Relaxed structures from a DFT study of these cases:
- MoF6 adsorbed on a full inhibitor layer of trimethoxy(propyl)silane (bound by Si(nPr)(OMe)3 → SiC5H13O2* + CH2O* + ½ H2; 2.0 per nm²) on bare W(110)
- the reaction MoF6 → MoF5* + F* at a full inhibitor layer of trimethoxy(propyl)silane (bound by Si(nPr)(OMe)3 → SiC5H13O2* + CH2O* + ½ H2; 2.0 per nm²) on bare W(110)
- MoF6 adsorbed on a full inhibitor layer of trimethoxy(propyl)silane (bound by Si(nPr)(OMe)3 → SiC5H13O2* + CH2O* + ½ H2; 2.0 per nm²), less one molecule per cell, on bare W(110)
- the reaction MoF6 → MoF5* + F* at a full inhibitor layer of trimethoxy(propyl)silane (bound by Si(nPr)(OMe)3 → SiC5H13O2* + CH2O* + ½ H2; 2.0 per nm²), less one molecule per cell, on bare W(110)

They can include metastable forms and reference structures, such as a clean host or a free molecule. Learned potentials proposed many of the starting structures, and made any amorphous part.

A slab (C12F6H30MoO6Si2W84), relaxed in r2SCAN+rVV10 with the first 42 atoms held:
141
Lattice="12.9382 0 0 -5.9863 11.47 0 0 0 25" pbc="T T F"
W 3.862 0.273 6
W 11.586 0.819 6
W 6.373 1.365 6
W 1.159 1.912 6
W 8.883 2.458 6
W 3.669 3.004 6
W -1.545 3.55 6
W 6.179 4.096 6
W 0.965 4.643 6
W 8.69 5.189 6
W 3.476 5.735 6
W -1.738 6.281 6
W 5.986 6.827 6
W 0.772 7.374 6
W 8.497 7.92 6
W 3.283 8.466 6
W -1.931 9.012 6
W 5.793 9.558 6
W 0.579 10.104 6
W -4.635 10.651 6
W 3.09 11.197 6
W 0 0 8.235
W 7.724 0.546 8.235
W 2.51 1.092 8.235
W 10.235 1.639 8.235
W 5.021 2.185 8.235
W -0.193 2.731 8.235
W 7.531 3.277 8.235
W 2.317 3.823 8.235
W 10.042 4.37 8.235
W 4.828 4.916 8.235
W -0.386 5.462 8.235
W 7.338 6.008 8.235
W 2.124 6.554 8.235
W -3.09 7.101 8.235
W 4.635 7.647 8.235
W -0.579 8.193 8.235
W 7.145 8.739 8.235
W 1.931 9.285 8.235
W -3.283 9.832 8.235
W 4.441 10.378 8.235
W -0.772 10.924 8.235
W 0.963 4.664 10.445
W 6.004 6.817 10.442
W 3.863 0.279 10.496
W 11.582 0.812 10.456
W 6.381 1.368 10.474
W 1.156 1.927 10.471
W 8.893 2.463 10.483
W 3.678 2.993 10.478
W -1.549 3.529 10.473
W 6.18 4.101 10.489
W 8.699 5.185 10.505
W 3.485 5.731 10.483
W -1.747 6.279 10.468
W 0.8 7.375 10.452
W 8.492 7.911 10.489
W 3.265 8.456 10.473
W -1.941 9.009 10.474
W 5.78 9.555 10.463
W 0.561 10.105 10.468
W -4.646 10.66 10.456
W 3.089 11.196 10.475
W 7.707 0.536 12.57
W -0.179 2.715 12.599
W 4.818 4.946 12.646
W -0.356 5.434 12.581
W 4.589 7.654 12.642
W -0.552 8.138 12.593
W 7.166 8.761 12.645
W 4.472 10.375 12.61
W 6.952 11.458 12.598
W 2.442 1.095 12.709
W 10.233 1.596 12.731
W 5.035 2.171 12.702
W 7.541 3.259 12.703
W 2.342 3.834 12.669
W 10.105 4.381 12.659
W 7.321 6.017 12.719
W -3.059 7.176 12.73
W 1.914 9.309 12.682
W -3.326 9.837 12.665
W -0.801 10.931 12.666
W 2.127 6.516 12.752
O -2.046 10.022 14.288
O 8.545 6.54 14.377
C -1.952 8.576 14.355
C 7.418 7.36 14.498
H -0.836 8.364 14.578
H 7.692 8.454 14.663
F 10.004 1.783 14.833
O 4.81 2.342 14.839
Si 3.129 2.812 14.821
F 7.761 3.182 14.812
F 10.046 4.331 14.772
Si 3.464 7.969 14.838
O 2.311 9.277 14.812
O 2.539 1.154 14.909
O 2.302 6.686 14.959
H 6.761 7.028 15.302
H -2.451 8.198 15.251
H -4.824 11.22 15.481
H 6.405 1.293 15.577
H 0.583 1.433 15.594
C 1.444 0.771 15.749
H 0.636 5.733 15.676
H 5.73 9.583 15.695
H 0.697 10.15 15.736
H 2.198 11.117 15.746
H 4.811 0.515 15.829
C 5.362 1.459 15.832
C 1.783 10.111 15.847
C 1.241 6.61 15.913
H 0.615 7.505 15.865
Mo 9.265 3.117 16.14
H 3.852 5.383 16.234
C 4.306 8.177 16.51
C 2.941 3.466 16.579
H 4.983 7.325 16.643
C 5.106 9.483 16.593
H 4.428 10.344 16.568
H 1.93 3.857 16.733
H 4.994 4.153 16.696
H 1.76 0.808 16.793
H 5.3 1.938 16.81
H 2.049 9.705 16.823
C 3.99 4.534 16.908
H 1.669 6.508 16.913
F 8.424 1.712 17.072
F 10.86 3.038 17.109
F 8.461 4.484 17.118
H 3.05 2.62 17.271
H 3.588 8.113 17.338
C 5.983 9.563 17.836
H 6.711 8.747 17.85
H 6.529 10.508 17.876
C 3.929 4.993 18.361
H 2.95 5.415 18.605
H 4.687 5.749 18.574
H 5.384 9.487 18.746
H 4.098 4.153 19.039

A slab (C12F6H30MoO6Si2W84, net moment 2 μB), relaxed in r2SCAN+rVV10 with the first 42 atoms held:
141
Lattice="12.9382 0 0 -5.9863 11.47 0 0 0 25" pbc="T T F"
W 3.862 0.273 6
W 11.586 0.819 6
W 6.373 1.365 6
W 1.159 1.912 6
W 8.883 2.458 6
W 3.669 3.004 6
W -1.545 3.55 6
W 6.179 4.096 6
W 0.965 4.643 6
W 8.69 5.189 6
W 3.476 5.735 6
W -1.738 6.281 6
W 5.986 6.827 6
W 0.772 7.374 6
W 8.497 7.92 6
W 3.283 8.466 6
W -1.931 9.012 6
W 5.793 9.558 6
W 0.579 10.104 6
W -4.635 10.651 6
W 3.09 11.197 6
W 0 0 8.235
W 7.724 0.546 8.235
W 2.51 1.092 8.235
W 10.235 1.639 8.235
W 5.021 2.185 8.235
W -0.193 2.731 8.235
W 7.531 3.277 8.235
W 2.317 3.823 8.235
W 10.042 4.37 8.235
W 4.828 4.916 8.235
W -0.386 5.462 8.235
W 7.338 6.008 8.235
W 2.124 6.554 8.235
W -3.09 7.101 8.235
W 4.635 7.647 8.235
W -0.579 8.193 8.235
W 7.145 8.739 8.235
W 1.931 9.285 8.235
W -3.283 9.832 8.235
W 4.441 10.378 8.235
W -0.772 10.924 8.235
W 0.963 4.664 10.446
W 6.002 6.819 10.443
W 3.864 0.278 10.494
W 11.586 0.812 10.453
W 6.382 1.37 10.473
W 1.157 1.925 10.468
W 8.895 2.467 10.483
W 3.678 2.994 10.479
W -1.549 3.526 10.471
W 6.179 4.102 10.488
W 8.7 5.182 10.508
W 3.485 5.731 10.484
W -1.748 6.275 10.47
W 0.8 7.375 10.452
W 8.491 7.91 10.488
W 3.265 8.456 10.475
W -1.943 9.01 10.471
W 5.779 9.554 10.465
W 0.561 10.105 10.466
W -4.646 10.658 10.457
W 3.09 11.197 10.474
W 7.7 0.535 12.562
W -0.18 2.709 12.596
W 4.814 4.95 12.647
W -0.354 5.43 12.578
W -0.551 8.137 12.588
W 7.166 8.76 12.648
W 4.473 10.378 12.61
W 6.955 11.457 12.598
W 2.444 1.092 12.705
W 10.232 1.605 12.732
W 5.034 2.173 12.702
W 7.541 3.261 12.708
W 2.342 3.832 12.669
W 10.109 4.372 12.683
W 7.31 6.018 12.716
W -3.055 7.175 12.718
W 4.586 7.657 12.651
W 1.911 9.311 12.682
W -3.325 9.833 12.663
W -0.803 10.931 12.663
W 2.13 6.518 12.759
C -1.953 8.572 14.35
O -2.044 10.017 14.286
O 8.569 6.521 14.354
C 7.448 7.342 14.497
H -0.839 8.351 14.573
H 7.732 8.433 14.655
F 9.968 1.718 14.792
O 4.8 2.342 14.837
Si 3.119 2.795 14.825
F 7.726 3.166 14.791
F 10.105 4.394 14.751
O 2.269 9.284 14.809
O 2.532 1.133 14.897
Si 3.454 8.004 14.851
O 2.309 6.698 14.959
H -2.454 8.194 15.245
H 6.805 7.011 15.313
H -4.87 11.221 15.43
H 4.338 10.847 15.531
H 6.419 1.343 15.606
H 0.58 1.446 15.58
H 0.547 10.029 15.65
C 1.422 0.759 15.723
H 0.693 5.672 15.69
H 4.842 0.509 15.815
C 5.365 1.468 15.836
H 0.576 7.443 15.842
C 1.621 10.04 15.842
H 1.991 11.068 15.827
C 1.249 6.585 15.912
H 6.09 9.13 15.888
Mo 9.258 3.093 16.147
H 3.776 5.349 16.278
C 4.279 8.161 16.54
C 4.778 10.685 16.522
C 2.899 3.415 16.589
H 5.563 11.436 16.634
H 1.878 3.78 16.739
H 4.76 7.193 16.721
C 5.33 9.276 16.661
H 1.733 0.763 16.769
H 5.271 1.938 16.815
H 4.935 4.142 16.758
H 1.838 9.599 16.815
C 3.918 4.5 16.95
H 1.678 6.527 16.915
F 10.916 2.933 16.998
F 8.352 1.696 17.123
F 8.419 4.414 17.166
H 3.019 2.558 17.265
H 3.525 8.267 17.332
H 4.009 10.91 17.264
H 5.843 9.174 17.623
C 3.811 4.943 18.404
H 2.814 5.331 18.629
H 4.54 5.72 18.642
H 3.993 4.103 19.078

A slab (C12F6H30MoO6Si2W84, net moment 1 μB), relaxed in r2SCAN+rVV10 with the first 42 atoms held:
141
Lattice="12.9382 0 0 -5.9863 11.47 0 0 0 25" pbc="T T F"
W 3.862 0.273 6
W 11.586 0.819 6
W 6.373 1.365 6
W 1.159 1.912 6
W 8.883 2.458 6
W 3.669 3.004 6
W -1.545 3.55 6
W 6.179 4.096 6
W 0.965 4.643 6
W 8.69 5.189 6
W 3.476 5.735 6
W -1.738 6.281 6
W 5.986 6.827 6
W 0.772 7.374 6
W 8.497 7.92 6
W 3.283 8.466 6
W -1.931 9.012 6
W 5.793 9.558 6
W 0.579 10.104 6
W -4.635 10.651 6
W 3.09 11.197 6
W 0 0 8.235
W 7.724 0.546 8.235
W 2.51 1.092 8.235
W 10.235 1.639 8.235
W 5.021 2.185 8.235
W -0.193 2.731 8.235
W 7.531 3.277 8.235
W 2.317 3.823 8.235
W 10.042 4.37 8.235
W 4.828 4.916 8.235
W -0.386 5.462 8.235
W 7.338 6.008 8.235
W 2.124 6.554 8.235
W -3.09 7.101 8.235
W 4.635 7.647 8.235
W -0.579 8.193 8.235
W 7.145 8.739 8.235
W 1.931 9.285 8.235
W -3.283 9.832 8.235
W 4.441 10.378 8.235
W -0.772 10.924 8.235
W 5.997 6.826 10.434
W -4.635 10.661 10.444
W 3.877 0.274 10.488
W 11.593 0.838 10.484
W 6.382 1.351 10.46
W 1.168 1.892 10.472
W 8.888 2.475 10.465
W 3.684 2.991 10.469
W -1.546 3.546 10.471
W 6.178 4.104 10.481
W 0.949 4.639 10.471
W 8.682 5.215 10.47
W 3.481 5.728 10.483
W -1.751 6.268 10.485
W 0.793 7.347 10.475
W 8.492 7.92 10.469
W 3.26 8.453 10.47
W -1.932 9 10.462
W 5.787 9.59 10.468
W 0.566 10.098 10.465
W 3.093 11.2 10.475
W 7.7 0.559 12.581
W 7.503 3.258 12.594
W 2.419 3.828 12.638
W 4.588 7.653 12.621
W -0.554 8.142 12.59
W 7.176 8.765 12.588
W -3.288 9.833 12.629
W 4.433 10.375 12.589
W 2.475 1.069 12.668
W 10.219 1.651 12.743
W 5.051 2.172 12.706
W -0.117 2.68 12.69
W 9.966 4.395 12.654
W 4.837 4.952 12.66
W -0.412 5.399 12.737
W 7.322 6.02 12.702
W -3.086 7.196 12.71
W 1.901 9.307 12.664
W -0.788 10.919 12.663
W 2.117 6.507 12.77
W 6.924 11.427 12.796
C -1.959 8.589 14.347
O -2.03 10.032 14.288
O 8.504 6.629 14.363
C 7.38 7.44 14.449
H -0.851 8.347 14.577
H 7.649 8.546 14.586
Mo -1.597 3.481 14.722
F 6.752 11.417 14.693
F 10.269 1.722 14.846
O 4.825 2.381 14.839
F 0.194 2.551 14.816
Si 3.118 2.791 14.848
F 9.551 4.408 14.76
F -0.566 5.266 14.841
Si 3.522 8.002 14.829
O 2.482 9.407 14.768
O 2.572 1.149 14.861
O 2.29 6.811 14.989
H -2.476 8.209 15.233
H 6.718 7.138 15.261
H 5.112 0.452 15.559
H 5.85 9.499 15.615
H -4.095 10.847 15.644
H 2.25 11.264 15.622
H 6.498 1.575 15.699
H 0.453 7.421 15.742
C 5.415 1.477 15.787
H 0.852 10.158 15.781
C 1.941 10.23 15.806
C 2.158 0.371 15.994
C 1.328 6.849 16.052
H 3.599 5.385 16.18
H 1.022 5.833 16.282
H 1.289 0.839 16.456
H 5.67 4.077 16.527
C 4.389 8.171 16.493
C 5.268 9.426 16.537
H 4.645 10.327 16.54
C 2.812 3.424 16.596
H 1.738 3.638 16.637
H 5.012 7.277 16.615
H 2.987 0.302 16.701
F -1.562 3.503 16.654
H 5.095 1.752 16.792
H 2.321 9.903 16.774
H 1.784 7.309 16.929
C 3.622 4.665 17.001
H 2.977 2.617 17.321
H 3.696 8.157 17.343
C 5.074 4.403 17.382
H 6.894 8.604 17.71
C 6.213 9.459 17.73
H 6.812 10.372 17.725
H 3.121 5.148 17.847
H 5.539 5.311 17.773
H 5.152 3.643 18.165
H 5.665 9.422 18.674

A slab (C12F6H30MoO6Si2W84), relaxed in r2SCAN+rVV10 with the first 42 atoms held:
141
Lattice="12.9382 0 0 -5.9863 11.47 0 0 0 25" pbc="T T F"
W 3.862 0.273 6
W 11.586 0.819 6
W 6.373 1.365 6
W 1.159 1.912 6
W 8.883 2.458 6
W 3.669 3.004 6
W -1.545 3.55 6
W 6.179 4.096 6
W 0.965 4.643 6
W 8.69 5.189 6
W 3.476 5.735 6
W -1.738 6.281 6
W 5.986 6.827 6
W 0.772 7.374 6
W 8.497 7.92 6
W 3.283 8.466 6
W -1.931 9.012 6
W 5.793 9.558 6
W 0.579 10.104 6
W -4.635 10.651 6
W 3.09 11.197 6
W 0 0 8.235
W 7.724 0.546 8.235
W 2.51 1.092 8.235
W 10.235 1.639 8.235
W 5.021 2.185 8.235
W -0.193 2.731 8.235
W 7.531 3.277 8.235
W 2.317 3.823 8.235
W 10.042 4.37 8.235
W 4.828 4.916 8.235
W -0.386 5.462 8.235
W 7.338 6.008 8.235
W 2.124 6.554 8.235
W -3.09 7.101 8.235
W 4.635 7.647 8.235
W -0.579 8.193 8.235
W 7.145 8.739 8.235
W 1.931 9.285 8.235
W -3.283 9.832 8.235
W 4.441 10.378 8.235
W -0.772 10.924 8.235
W 6.014 6.813 10.45
W 0.802 7.373 10.443
W 5.786 9.535 10.443
W 3.857 0.282 10.49
W 11.585 0.811 10.478
W 6.379 1.358 10.465
W 1.155 1.931 10.466
W 8.896 2.463 10.477
W 3.671 2.989 10.462
W -1.554 3.515 10.493
W 6.198 4.098 10.509
W 0.953 4.65 10.453
W 8.703 5.192 10.505
W 3.491 5.73 10.486
W -1.748 6.274 10.468
W 8.492 7.906 10.485
W 3.271 8.456 10.474
W -1.946 9.015 10.465
W 0.559 10.099 10.458
W -4.65 10.662 10.462
W 3.092 11.182 10.482
W 7.645 0.562 12.559
W 4.773 4.933 12.617
W -0.364 5.468 12.558
W 4.576 7.674 12.639
W -0.56 8.147 12.586
W 7.16 8.745 12.627
W -5.977 11.452 12.57
W 2.455 1.107 12.707
W 5.011 2.156 12.687
W -0.214 2.725 12.744
W 7.511 3.237 12.667
W 2.357 3.827 12.65
W 10.082 4.377 12.676
W 2.115 6.52 12.747
W -3.069 7.202 12.73
W 1.872 9.296 12.676
W -3.328 9.84 12.659
W 4.442 10.33 12.657
W -0.814 10.929 12.662
W 10.232 1.589 12.77
W 7.38 6.022 12.777
F 9.985 0.011 14.315
F 7.051 4.481 14.315
C -1.962 8.605 14.345
O -2.053 10.05 14.289
O 8.61 6.657 14.407
C 7.429 7.385 14.521
H -0.842 8.394 14.556
H 7.611 8.503 14.66
O 4.845 2.416 14.825
Si 3.149 2.815 14.826
F 10.215 4.647 14.806
Si 3.437 7.981 14.834
O 2.292 9.297 14.795
O 2.614 1.151 14.896
Mo 10.769 2.743 14.943
F -0.182 3.207 14.859
O 2.256 6.712 14.945
H -2.457 8.224 15.242
H 6.799 7.023 15.335
H 5.129 0.489 15.546
H -4.332 10.966 15.616
H 0.678 0.99 15.669
H 6.521 1.619 15.694
H 0.622 5.715 15.667
H 5.671 9.602 15.693
H 0.651 10.114 15.72
C 1.675 0.569 15.812
C 5.438 1.512 15.776
F 9.083 2.457 15.755
H 0.514 7.491 15.77
C 1.735 10.088 15.849
H 2.142 11.1 15.787
C 1.179 6.631 15.876
F 11.465 1.33 15.987
H 3.737 5.387 16.095
H 5.765 4.041 16.533
C 4.274 8.164 16.511
C 2.868 3.474 16.573
H 1.803 3.722 16.635
H 4.943 7.303 16.621
C 5.084 9.464 16.61
H 4.417 10.329 16.642
H 2.013 0.75 16.834
H 5.111 1.784 16.779
H 1.99 9.646 16.813
C 3.722 4.699 16.943
H 1.585 6.597 16.89
H 3.031 2.671 17.302
H 3.56 8.089 17.342
C 5.158 4.407 17.362
H 5.636 5.318 17.731
H 3.228 5.234 17.762
H 6.752 8.686 17.76
C 6.018 9.495 17.813
H 6.556 10.444 17.862
H 5.197 3.675 18.174
H 5.464 9.375 18.748
